Relaxed point defects in HfAlZn (Cmmm)

Each is one defect in a periodic cell, named by the atoms that it adds and removes. Nearby atoms may have rearranged, and its site needn't be the most stable one. Unless it was free, the lattice is the bulk crystal's, which may come from another functional.

One Hf vacancy (Al18Hf17Zn18), relaxed in r2SCAN:
53
Lattice="6.2549 5.9988 -4.11 -6.2549 5.9988 4.11 6.2549 -9.998 8.2199" pbc="T T T"
Zn 6.247 3.943 -2.07
Al 4.147 5.998 -2.057
Zn 6.111 1.856 0.005
Hf 2.001 1.98 0.005
Zn 0.005 4 0.008
Hf 4.293 4.004 0.002
Hf 1.972 6.001 0.002
Zn 0.003 7.999 0.014
Al 4.149 -1.924 2.008
Zn 6.212 0.003 2.013
Al 4.148 1.926 2.009
Zn -0.006 2.058 2.042
Al 2.116 3.999 2.039
Al 2.118 7.996 2.039
Al 2.088 -0.001 2.077
Zn 6.255 3.977 2.059
Al -2.106 4.067 2.11
Zn -0.038 5.997 2.105
Al 4.152 5.998 2.059
Al -2.107 7.927 2.111
Hf 4.278 -3.991 4.108
Hf 8.233 -3.992 4.115
Hf 1.955 -2.034 4.093
Zn 6.251 -1.989 4.086
Hf 10.539 -1.996 4.115
Zn 0.024 -0.005 4.07
Hf 4.277 0.004 4.146
Hf 8.243 0.002 4.126
Hf -1.957 1.991 4.11
Hf 1.95 2.032 4.097
Zn 6.266 1.991 4.145
Hf -4.253 4.016 4.12
Hf 4.281 3.986 4.109
Zn -0.143 4.145 4.111
Zn -6.231 5.995 4.101
Hf 2 5.999 4.1
Al 4.134 -6.005 6.161
Al 8.392 -6.012 6.18
Al 2.107 -4.011 6.168
Zn 6.267 -4.006 6.166
Al 4.13 -1.997 6.167
Al 8.391 -1.984 6.181
Al 2.112 -0.004 6.159
Zn 6.264 -0.038 6.177
Zn -0.004 2.011 6.17
Al 4.126 2.003 6.174
Al 2.109 4.012 6.169
Hf 4.29 -4 8.19
Hf 1.985 -2.011 8.236
Zn 0.003 -0.003 8.215
Hf 4.282 -0.005 8.225
Al 2.111 -4.003 10.277
Zn 0.005 -1.962 10.289

One Zn vacancy (Al18Hf18Zn17), relaxed in r2SCAN:
53
Lattice="6.2549 5.9988 -4.11 -6.2549 5.9988 4.11 6.2549 -9.998 8.2199" pbc="T T T"
Zn 6.247 3.981 -2.011
Al 4.138 5.999 -2.01
Hf 1.914 1.943 -0.001
Zn 6.242 1.994 0.001
Zn 0 3.988 0.002
Hf 4.259 3.983 0.014
Hf 1.966 6 0.003
Zn 6.255 -0.004 2.042
Al -2.13 3.988 2.048
Al -2.13 8.008 2.049
Al 4.121 -1.998 2.061
Al 2.101 -0.001 2.092
Zn -0.006 2.014 2.098
Al 4.118 1.995 2.052
Al 2.11 3.988 2.056
Zn -0.007 6 2.064
Al 4.127 6.002 2.057
Al 2.112 8.014 2.057
Hf 4.282 -4.002 4.111
Hf 8.264 -3.997 4.109
Hf 10.596 -2.057 4.108
Hf 1.972 -2 4.123
Zn 6.264 -2.006 4.103
Zn -0.017 -0.002 4.129
Hf 4.284 0 4.098
Hf 8.248 -0.019 4.095
Hf -1.993 2.018 4.125
Hf 1.971 2 4.122
Zn 6.272 2.001 4.091
Zn -0.009 4.006 4.117
Hf 4.282 3.999 4.097
Hf -4.341 4.057 4.112
Hf -2.009 5.997 4.111
Hf 1.973 6.001 4.109
Zn 6.261 -0.014 6.122
Al 4.154 2 6.128
Al 4.143 -6.014 6.163
Al 8.385 -6.008 6.171
Al 2.128 -4.002 6.163
Zn 6.262 -4 6.156
Zn 0 -2 6.165
Al 4.145 -1.988 6.164
Al 8.385 -1.988 6.172
Al 2.137 0.004 6.168
Zn 0 2.003 6.178
Al 2.134 3.998 6.159
Hf 4.288 -4.001 8.217
Hf 1.996 -1.984 8.206
Zn 6.254 -1.988 8.218
Zn 0.013 0.006 8.219
Hf 4.341 0.057 8.221
Al 2.117 -3.999 10.23
Zn 0.008 -1.981 10.231

One Al vacancy (Al17Hf18Zn18), relaxed in r2SCAN:
53
Lattice="6.2549 5.9988 -4.11 -6.2549 5.9988 4.11 6.2549 -9.998 8.2199" pbc="T T T"
Zn 6.233 3.942 -2.054
Al 4.145 5.997 -2.053
Hf 1.978 1.993 0.043
Zn 6.266 2.003 0.012
Hf 4.277 4.002 -0.002
Hf 1.966 5.997 -0.005
Zn 6.255 3.979 2.045
Al 4.179 -2.023 2.054
Zn 6.28 0.002 2.056
Al 4.178 2.022 2.059
Zn -0.023 2.064 2.058
Al -2.131 4.012 2.074
Al 2.115 3.999 2.056
Zn -0.006 6.005 2.067
Al 4.142 5.999 2.051
Al -2.137 7.989 2.078
Al 2.113 7.999 2.051
Hf 4.278 -3.999 4.108
Hf 8.237 -4.01 4.107
Hf 1.982 -1.993 4.068
Zn 6.268 -2.005 4.124
Hf 10.53 -1.998 4.114
Zn 0.001 0.001 4.124
Hf 4.295 -0.007 4.072
Hf 8.234 0.011 4.114
Hf -1.979 1.998 4.104
Hf 1.986 1.994 4.071
Zn 6.257 2.004 4.142
Hf -4.28 4.009 4.149
Zn 0.012 3.997 4.116
Hf 4.28 4.003 4.114
Hf 1.975 6.001 4.108
Hf -1.964 5.999 4.158
Al 4.132 -1.992 6.144
Al 2.12 -0.004 6.126
Al 4.139 1.99 6.149
Al 4.138 -5.997 6.164
Al 8.37 -6.013 6.175
Al 2.119 -3.988 6.154
Zn 6.25 -3.996 6.158
Al 8.367 -1.989 6.172
Zn 6.254 -0.014 6.16
Zn 0.003 2.018 6.156
Al 2.117 3.991 6.16
Zn 6.256 -5.997 8.187
Hf 4.276 -3.991 8.219
Hf 1.974 -2 8.218
Zn 6.26 -2 8.185
Zn 0.004 0.001 8.206
Hf 4.276 -0.009 8.219
Zn 6.245 1.998 8.208
Al 2.121 -3.995 10.316
Zn 0.002 -1.985 10.283
